Relaxed structures from a DFT study of interstitial Si in CaSi2 (R-3m)

They can include metastable forms and reference structures, such as a clean host or a free molecule. Learned potentials proposed many of the starting structures, and made any amorphous part.

A periodic cell (Ca32Si65), relaxed in r2SCAN:
97
Lattice="0 -8.9353 10.1064 -7.7382 -4.4676 -10.1064 7.7382 -4.4676 -10.1064" pbc="T T T"
Ca 0.007 -8.923 -17.778
Si -0.006 -11.175 -15.643
Si -1.947 -7.832 -15.632
Si 1.935 -7.825 -15.634
Si -0.005 -8.943 -14.689
Ca 0 -11.171 -12.55
Ca -1.937 -7.833 -12.536
Ca 1.931 -7.824 -12.543
Si 1.945 -10.048 -10.556
Si -0.01 -13.405 -10.533
Si -1.94 -10.063 -10.533
Si -3.865 -6.703 -10.504
Si 0 -6.697 -10.525
Si 3.869 -6.706 -10.496
Si 1.935 -12.28 -9.776
Si 0.007 -8.941 -9.777
Si 0.019 -15.621 -9.677
Si -1.968 -12.307 -9.741
Si -3.844 -8.93 -9.677
Si 3.86 -8.943 -9.683
Si -5.798 -5.583 -9.693
Si -1.931 -5.595 -9.683
Si 1.931 -5.551 -9.734
Si 5.807 -5.582 -9.691
Ca -0.036 -11.191 -7.763
Ca -1.933 -14.522 -7.662
Ca -3.869 -11.17 -7.662
Ca 3.926 -11.23 -7.729
Ca -5.788 -7.821 -7.672
Ca 5.804 -7.82 -7.684
Ca 1.911 -7.74 -7.731
Ca -3.867 -4.468 -7.665
Ca 3.867 -4.455 -7.682
Ca -0.005 -4.448 -7.665
Ca 1.953 -14.391 -7.626
Ca -1.813 -7.869 -7.626
Si 1.963 -11.415 -5.651
Si 0.774 -9.351 -5.653
Si 5.806 -10.05 -5.557
Si 3.875 -6.703 -5.557
Si 0 -13.451 -5.534
Si 3.954 -13.481 -5.499
Si -3.862 -13.401 -5.517
Si -5.821 -10.059 -5.525
Si -1.976 -10.031 -5.534
Si -3.873 -6.701 -5.528
Si -0.022 -6.593 -5.5
Si -1.94 -3.356 -5.521
Si 1.928 -3.343 -5.523
Si -1.96 -14.556 -4.554
Si 1.954 -14.543 -4.563
Si -3.913 -11.176 -4.554
Si -5.811 -7.822 -4.583
Si -1.943 -7.793 -4.563
Si 5.796 -7.825 -4.589
Si -3.871 -4.471 -4.572
Si 3.86 -4.482 -4.583
Si -0.179 -11.273 -4.461
Si 4.019 -11.298 -4.512
Si 1.901 -7.628 -4.513
Si -0.024 -4.4 -4.55
Ca 1.926 -10.059 -2.633
Ca -3.871 -13.406 -2.418
Ca 0 -13.439 -2.412
Ca 3.897 -13.438 -2.411
Ca -5.817 -10.05 -2.43
Ca 5.813 -10.053 -2.429
Ca -1.965 -10.037 -2.412
Ca -3.874 -6.705 -2.437
Ca -0.014 -6.664 -2.411
Ca 3.875 -6.696 -2.43
Ca -1.936 -3.354 -2.41
Ca 1.938 -3.344 -2.424
Si 1.941 -12.253 -0.452
Si 3.837 -8.956 -0.461
Si 0.033 -8.949 -0.451
Si -5.802 -12.284 -0.398
Si -1.935 -12.288 -0.39
Si 5.821 -12.28 -0.387
Si -3.864 -8.94 -0.419
Si -1.937 -5.586 -0.39
Si 1.95 -5.575 -0.387
Si 0.004 -2.234 -0.388
Si -3.874 -11.164 0.424
Si 0.009 -11.166 0.4
Si 3.874 -11.166 0.4
Si -1.906 -7.841 0.373
Si 1.941 -7.819 0.4
Si 0.005 -4.47 0.415
Ca -1.918 -10.069 2.442
Ca 1.943 -10.049 2.433
Ca 0.01 -6.712 2.424
Si 0.005 -8.948 4.583
Si 1.948 -10.047 5.53
Si -0.016 -6.705 5.524
Si -1.885 -10.111 5.556
Ca 0.009 -8.938 7.682

A periodic cell (Ca32Si65), relaxed in r2SCAN:
97
Lattice="0 -8.9353 10.1064 -7.7382 -4.4676 -10.1064 7.7382 -4.4676 -10.1064" pbc="T T T"
Ca 0.005 -8.916 -17.778
Si -0.008 -11.167 -15.642
Si -1.95 -7.826 -15.631
Si 1.933 -7.816 -15.633
Si -0.007 -8.935 -14.689
Ca -0.002 -11.163 -12.549
Ca -1.94 -7.826 -12.535
Ca 1.929 -7.816 -12.543
Si 1.943 -10.04 -10.556
Si -0.013 -13.398 -10.532
Si -1.942 -10.055 -10.532
Si -3.867 -6.696 -10.503
Si -0.002 -6.69 -10.525
Si 3.866 -6.698 -10.496
Si 1.932 -12.273 -9.777
Si 0.005 -8.934 -9.774
Si 0.016 -15.614 -9.677
Si -1.97 -12.299 -9.741
Si -3.846 -8.922 -9.676
Si 3.857 -8.935 -9.682
Si -5.8 -5.575 -9.692
Si -1.933 -5.588 -9.681
Si 5.804 -5.574 -9.691
Si 1.929 -5.543 -9.733
Ca -0.037 -11.184 -7.763
Ca -1.936 -14.515 -7.662
Ca -3.871 -11.162 -7.661
Ca 3.923 -11.225 -7.731
Ca -5.79 -7.813 -7.671
Ca 5.801 -7.813 -7.683
Ca 1.911 -7.732 -7.729
Ca -3.869 -4.46 -7.665
Ca -0.007 -4.439 -7.664
Ca 3.865 -4.448 -7.682
Ca 1.95 -14.385 -7.628
Ca -1.813 -7.862 -7.624
Si 1.96 -11.396 -5.654
Si 5.805 -10.042 -5.557
Si 0.763 -9.336 -5.649
Si 3.872 -6.696 -5.556
Si 3.951 -13.471 -5.5
Si -3.865 -13.394 -5.516
Si -0.003 -13.444 -5.534
Si -5.822 -10.051 -5.524
Si -1.978 -10.024 -5.533
Si -3.876 -6.692 -5.527
Si -0.025 -6.583 -5.498
Si -1.943 -3.347 -5.52
Si 1.926 -3.335 -5.522
Si -1.963 -14.549 -4.554
Si 1.951 -14.534 -4.563
Si -3.914 -11.169 -4.552
Si -5.813 -7.814 -4.582
Si -1.946 -7.784 -4.562
Si 5.794 -7.817 -4.589
Si -3.874 -4.462 -4.572
Si 3.858 -4.475 -4.582
Si -0.179 -11.268 -4.46
Si 4.015 -11.288 -4.514
Si 1.897 -7.618 -4.51
Si -0.027 -4.39 -4.55
Ca 1.924 -10.051 -2.634
Ca -3.873 -13.399 -2.417
Ca -0.002 -13.432 -2.412
Ca 3.893 -13.429 -2.411
Ca -5.818 -10.042 -2.429
Ca -1.966 -10.029 -2.411
Ca 5.812 -10.045 -2.429
Ca -3.876 -6.696 -2.437
Ca -0.016 -6.654 -2.41
Ca 3.873 -6.688 -2.429
Ca -1.938 -3.345 -2.41
Ca 1.936 -3.336 -2.423
Si 1.939 -12.246 -0.451
Si 0.032 -8.941 -0.452
Si 3.835 -8.948 -0.461
Si -5.804 -12.277 -0.397
Si -1.937 -12.281 -0.389
Si 5.819 -12.272 -0.387
Si -3.865 -8.932 -0.419
Si -1.939 -5.577 -0.389
Si 1.949 -5.567 -0.386
Si 0.002 -2.226 -0.388
Si -3.876 -11.156 0.424
Si 0.007 -11.158 0.401
Si 3.871 -11.159 0.4
Si -1.908 -7.833 0.373
Si 1.939 -7.811 0.401
Si 0.004 -4.461 0.416
Ca -1.92 -10.061 2.442
Ca 1.941 -10.041 2.434
Ca 0.008 -6.705 2.425
Si 0.003 -8.94 4.584
Si 1.945 -10.039 5.531
Si -0.017 -6.697 5.524
Si -1.889 -10.102 5.557
Ca 0.007 -8.931 7.683

A periodic cell (Ca32Si65), relaxed in r2SCAN:
97
Lattice="0 -8.9353 10.1064 -7.7382 -4.4676 -10.1064 7.7382 -4.4676 -10.1064" pbc="T T T"
Ca -0.002 -8.965 -17.809
Si -0.012 -11.229 -15.67
Si 1.912 -7.999 -15.706
Si -1.93 -7.835 -15.657
Si -0.01 -9.036 -14.72
Ca 0.008 -11.181 -12.555
Ca -1.801 -7.759 -12.592
Ca 1.923 -7.889 -12.489
Si 0.021 -13.398 -10.514
Si 1.943 -10.078 -10.486
Si -1.919 -10.034 -10.537
Si -3.832 -6.698 -10.542
Si 3.872 -6.685 -10.537
Si 0.019 -6.687 -10.443
Si 0.045 -15.615 -9.662
Si -1.923 -12.276 -9.724
Si 1.954 -12.311 -9.662
Si -3.853 -8.925 -9.716
Si 0.013 -8.932 -9.694
Si 3.881 -8.922 -9.724
Si -5.776 -5.585 -9.726
Si -1.927 -5.565 -9.687
Si 1.958 -5.58 -9.664
Si 5.813 -5.575 -9.724
Ca -1.953 -14.527 -7.701
Ca -3.859 -11.158 -7.696
Ca 0.013 -11.124 -7.702
Ca 3.909 -11.126 -7.703
Ca -5.788 -7.817 -7.69
Ca -1.925 -7.795 -7.684
Ca 1.944 -7.804 -7.677
Ca 5.815 -7.807 -7.703
Ca -3.85 -4.465 -7.684
Ca 0.012 -4.457 -7.67
Ca 3.877 -4.456 -7.676
Ca 1.939 -14.504 -7.481
Si -0.166 -13.29 -5.653
Si -3.9 -13.388 -5.559
Si 4.032 -13.265 -5.602
Si -1.948 -10.008 -5.56
Si 1.966 -10.02 -5.551
Si 5.865 -9.985 -5.564
Si -5.778 -10.049 -5.538
Si -3.866 -6.679 -5.531
Si 0.008 -6.685 -5.531
Si 3.879 -6.689 -5.541
Si -1.93 -3.336 -5.524
Si 1.94 -3.339 -5.53
Si -1.962 -14.532 -4.579
Si -3.85 -11.163 -4.597
Si 0.013 -11.112 -4.579
Si 3.966 -11.083 -4.615
Si -5.798 -7.818 -4.591
Si -1.935 -7.796 -4.589
Si 1.948 -7.802 -4.586
Si 5.811 -7.804 -4.593
Si -3.852 -4.458 -4.557
Si 0.006 -4.453 -4.577
Si 3.878 -4.46 -4.586
Si 0.79 -15.21 -4.46
Si 1.976 -13.144 -4.463
Ca -3.857 -13.394 -2.451
Ca 1.965 -10.172 -2.488
Ca -1.921 -10.042 -2.452
Ca 3.939 -13.333 -2.384
Ca -5.782 -10.047 -2.44
Ca 5.833 -10.027 -2.449
Ca -3.859 -6.705 -2.432
Ca 0.019 -6.705 -2.442
Ca 3.883 -6.692 -2.448
Ca -1.922 -3.34 -2.43
Ca 1.962 -3.34 -2.442
Ca -0.024 -13.372 -2.35
Si -5.785 -12.277 -0.407
Si -1.955 -12.256 -0.373
Si 5.845 -12.255 -0.38
Si -3.852 -8.93 -0.407
Si 0.031 -8.943 -0.437
Si 3.876 -8.932 -0.431
Si -1.919 -5.579 -0.422
Si 1.953 -5.578 -0.421
Si 0.018 -2.224 -0.422
Si 1.947 -12.284 -0.338
Si 0.002 -11.159 0.419
Si 3.887 -11.156 0.412
Si -1.904 -7.816 0.38
Si 1.949 -7.812 0.39
Si 0.016 -4.46 0.381
Si -3.889 -11.14 0.454
Ca -1.912 -10.043 2.422
Ca 1.934 -10.046 2.423
Ca 0.022 -6.69 2.417
Si -0.003 -8.924 4.576
Si -1.92 -10.046 5.55
Si 1.93 -10.037 5.518
Si 0.018 -6.681 5.516
Ca 0.023 -8.916 7.675

A periodic cell (Ca32Si65), relaxed in r2SCAN:
97
Lattice="0 -8.9353 10.1064 -7.7382 -4.4676 -10.1064 7.7382 -4.4676 -10.1064" pbc="T T T"
Ca 0.001 -8.937 -17.795
Si 0.001 -11.173 -15.646
Si -1.936 -7.818 -15.646
Si 1.938 -7.818 -15.646
Si 0.001 -8.937 -14.692
Ca 0.001 -11.165 -12.539
Ca -1.929 -7.822 -12.539
Ca 1.931 -7.822 -12.539
Si 0.001 -13.401 -10.513
Si -1.931 -10.052 -10.512
Si 1.932 -10.052 -10.512
Si -3.865 -6.704 -10.513
Si 0.001 -6.706 -10.512
Si 3.867 -6.704 -10.513
Si 0.001 -15.637 -9.713
Si -1.932 -12.283 -9.701
Si 1.934 -12.283 -9.701
Si -3.864 -8.937 -9.7
Si 0.001 -8.936 -9.715
Si 3.866 -8.937 -9.701
Si -5.802 -5.586 -9.713
Si -1.931 -5.589 -9.7
Si 1.933 -5.589 -9.701
Si 5.804 -5.586 -9.713
Ca -1.94 -14.524 -7.697
Ca 1.941 -14.524 -7.697
Ca -3.905 -11.192 -7.7
Ca 3.907 -11.192 -7.7
Ca -5.809 -7.823 -7.697
Ca 5.811 -7.823 -7.697
Ca -3.868 -4.462 -7.697
Ca 3.87 -4.462 -7.697
Ca 0.001 -4.426 -7.7
Ca 0.001 -11.111 -7.63
Ca -1.882 -7.849 -7.63
Ca 1.884 -7.849 -7.63
Si 0.001 -13.492 -5.581
Si -2.064 -10.129 -5.58
Si 2.066 -10.129 -5.58
Si -3.945 -6.659 -5.582
Si 3.946 -6.659 -5.582
Si 0.001 -6.552 -5.58
Si -3.872 -13.417 -5.538
Si 3.874 -13.417 -5.539
Si -5.816 -10.051 -5.538
Si 5.818 -10.051 -5.539
Si -1.943 -3.342 -5.538
Si 1.944 -3.342 -5.539
Si 0.001 -8.936 -5.061
Si -1.943 -14.531 -4.581
Si 1.945 -14.531 -4.581
Si -5.816 -7.822 -4.581
Si 5.818 -7.822 -4.581
Si -3.872 -4.456 -4.581
Si 3.874 -4.456 -4.581
Si 0.001 -11.321 -4.539
Si -3.945 -11.214 -4.538
Si 3.947 -11.215 -4.538
Si -2.064 -7.744 -4.539
Si 2.066 -7.745 -4.539
Si 0.001 -4.38 -4.538
Ca -1.882 -10.024 -2.489
Ca 1.884 -10.024 -2.489
Ca 0.001 -6.762 -2.489
Ca -3.868 -13.411 -2.423
Ca 0.001 -13.447 -2.42
Ca 3.87 -13.411 -2.423
Ca -5.809 -10.05 -2.422
Ca 5.811 -10.05 -2.423
Ca -3.905 -6.681 -2.419
Ca 3.907 -6.681 -2.42
Ca -1.939 -3.348 -2.422
Ca 1.941 -3.348 -2.422
Si -5.802 -12.287 -0.407
Si -1.931 -12.284 -0.419
Si 1.933 -12.284 -0.419
Si 5.804 -12.287 -0.407
Si -3.864 -8.936 -0.419
Si 0.001 -8.937 -0.404
Si 3.866 -8.936 -0.419
Si -1.932 -5.59 -0.419
Si 1.934 -5.59 -0.419
Si 0.001 -2.236 -0.407
Si -3.865 -11.169 0.394
Si 0.001 -11.167 0.392
Si 3.867 -11.169 0.394
Si -1.931 -7.821 0.392
Si 1.933 -7.821 0.392
Si 0.001 -4.472 0.394
Ca -1.929 -10.051 2.419
Ca 1.931 -10.051 2.419
Ca 0.001 -6.708 2.419
Si 0.001 -8.937 4.572
Si -1.935 -10.055 5.526
Si 1.937 -10.055 5.526
Si 0.001 -6.7 5.526
Ca 0.001 -8.937 7.675

A periodic cell (Ca32Si65), relaxed in r2SCAN:
97
Lattice="0 -8.9353 10.1064 -7.7382 -4.4676 -10.1064 7.7382 -4.4676 -10.1064" pbc="T T T"
Ca 0.021 -8.939 -17.799
Si 0.088 -11.166 -15.673
Si -1.926 -7.843 -15.64
Si 1.949 -7.814 -15.647
Si 0.026 -8.947 -14.7
Ca 0.036 -11.173 -12.558
Ca -1.907 -7.825 -12.541
Ca 1.949 -7.819 -12.549
Si 0.006 -13.415 -10.54
Si 1.949 -10.053 -10.517
Si -1.887 -10.049 -10.489
Si -3.851 -6.708 -10.532
Si 0.017 -6.706 -10.516
Si 3.882 -6.706 -10.516
Si 0.013 -15.644 -9.719
Si -1.914 -12.294 -9.698
Si 1.949 -12.297 -9.727
Si -3.856 -8.948 -9.727
Si 0.041 -8.923 -9.665
Si 3.857 -8.923 -9.665
Si -5.789 -5.591 -9.728
Si -1.922 -5.576 -9.73
Si 1.949 -5.633 -9.656
Si 5.82 -5.576 -9.73
Ca -1.93 -14.54 -7.687
Ca 1.949 -14.533 -7.699
Ca -3.855 -11.185 -7.68
Ca -0.015 -11.197 -7.705
Ca 3.914 -11.197 -7.704
Ca -5.789 -7.831 -7.706
Ca -1.962 -7.822 -7.706
Ca 5.86 -7.822 -7.706
Ca -3.86 -4.471 -7.693
Ca 0.011 -4.469 -7.687
Ca 3.888 -4.469 -7.687
Ca 1.949 -7.84 -7.484
Si 1.949 -10.269 -5.655
Si -0.002 -13.453 -5.563
Si 3.901 -13.454 -5.563
Si -1.948 -10.057 -5.554
Si 5.846 -10.057 -5.554
Si -3.928 -6.698 -5.567
Si -0.169 -6.647 -5.604
Si 4.068 -6.646 -5.604
Si -3.857 -13.421 -5.534
Si -5.789 -10.066 -5.545
Si -1.913 -3.376 -5.534
Si 1.949 -3.371 -5.527
Si -1.924 -14.548 -4.592
Si 1.949 -14.523 -4.6
Si -3.859 -11.182 -4.589
Si -0.026 -11.204 -4.582
Si 3.924 -11.204 -4.582
Si -5.789 -7.836 -4.596
Si -2.027 -7.793 -4.617
Si 5.926 -7.793 -4.617
Si -3.866 -4.479 -4.594
Si 0.017 -4.474 -4.559
Si 3.882 -4.474 -4.56
Si 0.758 -8.484 -4.464
Si 3.14 -8.484 -4.465
Ca 0.014 -13.413 -2.455
Ca 3.885 -13.413 -2.455
Ca -5.789 -10.061 -2.451
Ca -1.816 -9.982 -2.49
Ca 5.715 -9.982 -2.49
Ca -3.876 -6.705 -2.452
Ca -3.846 -13.401 -2.445
Ca 1.95 -10.105 -2.353
Ca -0.066 -6.693 -2.386
Ca 3.964 -6.693 -2.387
Ca -1.933 -3.357 -2.434
Ca 1.949 -3.362 -2.432
Si -5.789 -12.29 -0.424
Si -1.914 -12.272 -0.439
Si 1.949 -12.335 -0.376
Si 5.812 -12.272 -0.439
Si -3.845 -8.947 -0.434
Si -1.952 -5.581 -0.383
Si 1.949 -5.606 -0.434
Si 0.012 -2.24 -0.425
Si 0.022 -8.942 -0.34
Si 3.877 -8.942 -0.341
Si -3.852 -11.177 0.387
Si 0.02 -11.189 0.416
Si 3.879 -11.189 0.416
Si -1.925 -7.826 0.409
Si 1.949 -7.817 0.44
Si 0.017 -4.481 0.38
Ca -1.91 -10.073 2.419
Ca 1.949 -10.063 2.433
Ca 0.016 -6.717 2.427
Si 0.017 -8.953 4.573
Si -1.915 -10.08 5.515
Si 1.949 -10.07 5.526
Si 0.019 -6.714 5.518
Ca 0.006 -8.933 7.662

A periodic cell (Ca32Si65), relaxed in r2SCAN:
97
Lattice="0 -8.9353 10.1064 -7.7382 -4.4676 -10.1064 7.7382 -4.4676 -10.1064" pbc="T T T"
Ca -0.005 -8.903 -17.763
Si -0.019 -11.148 -15.626
Si -1.934 -7.782 -15.618
Si 1.929 -7.832 -15.635
Si -0.031 -8.937 -14.655
Ca -0.009 -11.149 -12.531
Ca -1.943 -7.787 -12.519
Ca 1.929 -7.82 -12.513
Si 3.87 -6.634 -10.553
Si -0.011 -13.379 -10.527
Si -1.936 -10.019 -10.499
Si 1.929 -10.013 -10.52
Si -3.873 -6.665 -10.499
Si -0.006 -6.669 -10.491
Si 1.936 -12.257 -9.771
Si -0.039 -15.623 -9.735
Si -1.916 -12.246 -9.672
Si -3.869 -8.899 -9.687
Si -0.002 -8.911 -9.677
Si 3.859 -8.867 -9.728
Si -5.791 -5.534 -9.672
Si -1.946 -5.544 -9.677
Si 1.938 -5.546 -9.701
Si 5.802 -5.547 -9.701
Ca 1.892 -14.508 -7.758
Ca -1.941 -14.485 -7.657
Ca -3.86 -11.137 -7.666
Ca 3.84 -11.056 -7.725
Ca -5.803 -7.772 -7.666
Ca -1.939 -7.785 -7.66
Ca 1.924 -7.763 -7.66
Ca 5.795 -7.772 -7.677
Ca 0.011 -4.45 -7.66
Ca 3.872 -4.43 -7.668
Ca 0.116 -11.185 -7.621
Ca -3.856 -4.304 -7.621
Si 3.891 -14.73 -5.646
Si 2.701 -12.666 -5.647
Si 5.803 -10.019 -5.552
Si -3.892 -13.375 -5.52
Si -0.047 -13.347 -5.529
Si -5.816 -10.023 -5.531
Si -1.944 -10.017 -5.522
Si 1.906 -9.908 -5.494
Si -3.874 -6.674 -5.522
Si -0.012 -6.672 -5.515
Si 3.857 -6.659 -5.517
Si -1.855 -3.393 -5.494
Si 1.934 -3.328 -5.517
Si -3.882 -11.137 -4.577
Si -0.015 -11.109 -4.557
Si -5.814 -7.791 -4.577
Si -1.943 -7.787 -4.567
Si 5.789 -7.798 -4.577
Si -3.856 -4.456 -4.557
Si 3.876 -4.427 -4.571
Si 1.75 -14.59 -4.456
Si -1.984 -14.492 -4.548
Si 3.828 -10.944 -4.507
Si 1.904 -7.715 -4.545
Si 0.043 -4.491 -4.545
Ca 3.854 -13.375 -2.627
Ca -3.888 -13.366 -2.424
Ca -0.036 -13.353 -2.407
Ca -5.81 -10.019 -2.438
Ca -1.945 -10.021 -2.432
Ca 1.914 -9.979 -2.405
Ca 5.804 -10.011 -2.424
Ca -3.878 -6.672 -2.432
Ca -0.007 -6.669 -2.405
Ca 3.867 -6.66 -2.419
Ca -1.913 -3.35 -2.405
Ca 1.938 -3.319 -2.419
Si 5.765 -12.272 -0.455
Si -5.82 -12.253 -0.421
Si -1.935 -12.256 -0.413
Si 1.962 -12.264 -0.446
Si -3.864 -8.896 -0.444
Si -0.009 -8.902 -0.384
Si 3.879 -8.891 -0.381
Si -1.941 -5.554 -0.384
Si 1.932 -5.55 -0.383
Si 0.012 -2.193 -0.381
Si -3.875 -11.128 0.336
Si 0.023 -11.157 0.378
Si 3.869 -11.135 0.405
Si -1.95 -7.791 0.429
Si 1.934 -7.785 0.421
Si -0.003 -4.43 0.421
Ca -1.883 -10.079 2.382
Ca 1.939 -10.028 2.43
Ca -0.006 -6.668 2.428
Si -0.003 -8.898 4.555
Si 1.913 -10.021 5.529
Si -0.014 -6.673 5.522
Si -1.791 -10.146 5.599
Ca 0.004 -8.901 7.682

A periodic cell (Ca32Si65), relaxed in r2SCAN:
97
Lattice="0 -8.9353 10.1064 -7.7382 -4.4676 -10.1064 7.7382 -4.4676 -10.1064" pbc="T T T"
Ca -0.025 -8.929 -17.794
Si 1.902 -7.842 -15.67
Si -0.022 -11.168 -15.641
Si -1.952 -7.809 -15.641
Si -0.019 -8.937 -14.699
Ca -1.941 -7.79 -12.552
Ca 1.918 -7.802 -12.562
Ca -0.002 -11.149 -12.542
Si 0.017 -13.373 -10.49
Si -1.947 -10.032 -10.533
Si 1.921 -10.03 -10.517
Si -3.884 -6.679 -10.531
Si -0.009 -6.661 -10.546
Si 3.854 -6.724 -10.483
Si -0.01 -15.618 -9.699
Si -1.952 -12.272 -9.728
Si 1.946 -12.247 -9.666
Si 3.854 -8.957 -9.657
Si -3.884 -8.915 -9.729
Si -0.017 -8.9 -9.731
Si -5.821 -5.565 -9.72
Si -1.948 -5.565 -9.72
Si 1.925 -5.578 -9.691
Si 5.783 -5.578 -9.692
Ca -1.951 -14.509 -7.68
Ca 1.889 -14.521 -7.705
Ca -3.884 -11.155 -7.707
Ca -0.057 -11.146 -7.707
Ca -5.813 -7.795 -7.694
Ca -1.955 -7.795 -7.694
Ca 1.916 -7.793 -7.688
Ca 5.792 -7.793 -7.688
Ca -3.884 -4.454 -7.7
Ca -0.005 -4.461 -7.688
Ca 3.854 -4.452 -7.674
Ca 3.855 -11.163 -7.485
Si 3.854 -13.593 -5.656
Si -0.043 -13.381 -5.554
Si -5.744 -10.022 -5.568
Si -2.022 -10.022 -5.567
Si 1.736 -9.971 -5.605
Si 5.974 -9.97 -5.606
Si -1.932 -3.375 -5.564
Si -3.884 -13.39 -5.545
Si -3.884 -6.67 -5.542
Si -0.008 -6.7 -5.535
Si 3.854 -6.695 -5.528
Si 1.922 -3.342 -5.535
Si -1.954 -14.506 -4.59
Si 1.879 -14.527 -4.582
Si -3.883 -11.16 -4.597
Si -0.122 -11.117 -4.617
Si -5.807 -7.803 -4.595
Si -1.961 -7.803 -4.595
Si 1.922 -7.798 -4.561
Si 5.786 -7.798 -4.561
Si -0.01 -4.469 -4.592
Si 3.854 -4.459 -4.581
Si -3.884 -4.444 -4.601
Si 2.668 -11.805 -4.464
Si 5.05 -11.81 -4.468
Ca -3.884 -13.385 -2.452
Ca 0.088 -13.306 -2.49
Ca -5.797 -10.029 -2.453
Ca -1.971 -10.029 -2.452
Ca -1.948 -3.334 -2.456
Ca 3.854 -13.428 -2.354
Ca 1.837 -10.016 -2.386
Ca 5.868 -10.017 -2.389
Ca -3.884 -6.675 -2.444
Ca -0.028 -6.681 -2.435
Ca 3.854 -6.686 -2.433
Ca 1.911 -3.322 -2.446
Si -5.828 -12.271 -0.435
Si -1.941 -12.271 -0.435
Si -3.884 -8.909 -0.411
Si -0.048 -8.905 -0.383
Si 3.854 -8.93 -0.434
Si -1.951 -5.562 -0.411
Si 1.917 -5.564 -0.426
Si -0.021 -2.193 -0.441
Si 1.926 -12.266 -0.341
Si 5.781 -12.266 -0.342
Si -3.884 -11.154 0.379
Si -0.021 -11.15 0.408
Si 3.854 -11.141 0.439
Si -1.976 -7.779 0.441
Si 1.921 -7.804 0.378
Si -0.013 -4.432 0.375
Ca -1.92 -10.053 2.401
Ca 1.921 -10.041 2.426
Ca 0.027 -6.678 2.399
Si 0.013 -8.913 4.551
Si -1.909 -10.06 5.523
Si 1.925 -10.038 5.516
Si 0.093 -6.65 5.488
Ca -0.119 -8.838 7.615

A periodic cell (Ca32Si65), relaxed in r2SCAN:
97
Lattice="0 -8.9353 10.1064 -7.7382 -4.4676 -10.1064 7.7382 -4.4676 -10.1064" pbc="T T T"
Ca -0.01 -8.955 -17.798
Si 1.953 -7.9 -15.672
Si -0.019 -11.188 -15.646
Si -1.932 -7.817 -15.639
Si 0 -8.956 -14.699
Ca 1.933 -7.852 -12.557
Ca -0.015 -11.185 -12.548
Ca -1.938 -7.843 -12.54
Si -0.012 -13.416 -10.515
Si -1.945 -10.068 -10.515
Si 1.919 -10.069 -10.516
Si -3.878 -6.717 -10.53
Si -0.002 -6.748 -10.488
Si 3.859 -6.705 -10.539
Si -0.022 -15.659 -9.729
Si -1.908 -12.278 -9.655
Si 1.895 -12.286 -9.664
Si -3.893 -8.955 -9.729
Si -0.013 -8.981 -9.664
Si 3.863 -8.946 -9.726
Si -5.813 -5.598 -9.727
Si -1.94 -5.593 -9.726
Si 1.928 -5.602 -9.697
Si 5.794 -5.596 -9.718
Ca 1.943 -14.571 -7.705
Ca -1.947 -14.539 -7.686
Ca -3.885 -11.182 -7.686
Ca 3.893 -11.198 -7.703
Ca -5.819 -7.828 -7.691
Ca -1.968 -7.797 -7.705
Ca 1.928 -7.795 -7.703
Ca 5.8 -7.828 -7.698
Ca -3.874 -4.478 -7.705
Ca -0.003 -4.475 -7.678
Ca 3.866 -4.466 -7.686
Ca 0.003 -11.176 -7.483
Si 2.107 -9.961 -5.654
Si 0.028 -13.606 -5.602
Si 3.872 -13.441 -5.553
Si 5.841 -10.058 -5.561
Si -2.089 -9.937 -5.603
Si -3.924 -6.656 -5.565
Si -0.025 -6.691 -5.553
Si 3.889 -6.678 -5.562
Si -3.867 -13.409 -5.526
Si -5.794 -10.062 -5.533
Si -1.938 -3.361 -5.543
Si 1.933 -3.357 -5.533
Si 1.951 -14.642 -4.616
Si -1.946 -14.531 -4.558
Si -3.878 -11.184 -4.558
Si 3.904 -11.203 -4.581
Si -5.815 -7.819 -4.593
Si -2.026 -7.754 -4.616
Si 1.929 -7.783 -4.581
Si 5.791 -7.833 -4.599
Si -3.87 -4.475 -4.595
Si -0.007 -4.474 -4.588
Si 3.875 -4.466 -4.59
Si 1.156 -11.884 -4.463
Si -0.034 -9.82 -4.464
Ca 3.741 -13.365 -2.489
Ca 5.798 -10.065 -2.453
Ca -0.025 -6.843 -2.489
Ca -3.892 -6.697 -2.45
Ca 3.862 -6.712 -2.454
Ca -1.942 -3.363 -2.45
Ca 0.017 -13.494 -2.385
Ca -3.875 -13.414 -2.431
Ca -5.82 -10.054 -2.433
Ca -1.998 -10.003 -2.385
Ca 1.965 -10.043 -2.352
Ca 1.922 -3.376 -2.444
Si -5.815 -12.297 -0.424
Si -1.931 -12.292 -0.432
Si 5.773 -12.304 -0.438
Si -3.904 -8.926 -0.382
Si 3.896 -8.927 -0.375
Si -1.935 -5.603 -0.433
Si 1.91 -5.614 -0.438
Si -0.012 -2.248 -0.423
Si 1.921 -12.293 -0.339
Si -0.006 -8.955 -0.339
Si -3.873 -11.181 0.381
Si -0.017 -11.187 0.441
Si 3.868 -11.171 0.417
Si -1.946 -7.826 0.41
Si 1.939 -7.829 0.417
Si -0.008 -4.482 0.389
Ca -1.936 -10.062 2.428
Ca 1.928 -10.063 2.434
Ca 0.007 -6.717 2.421
Si 0.001 -8.945 4.574
Si -1.937 -10.066 5.519
Si 1.935 -10.06 5.527
Si 0.011 -6.708 5.516
Ca -0.021 -8.946 7.663
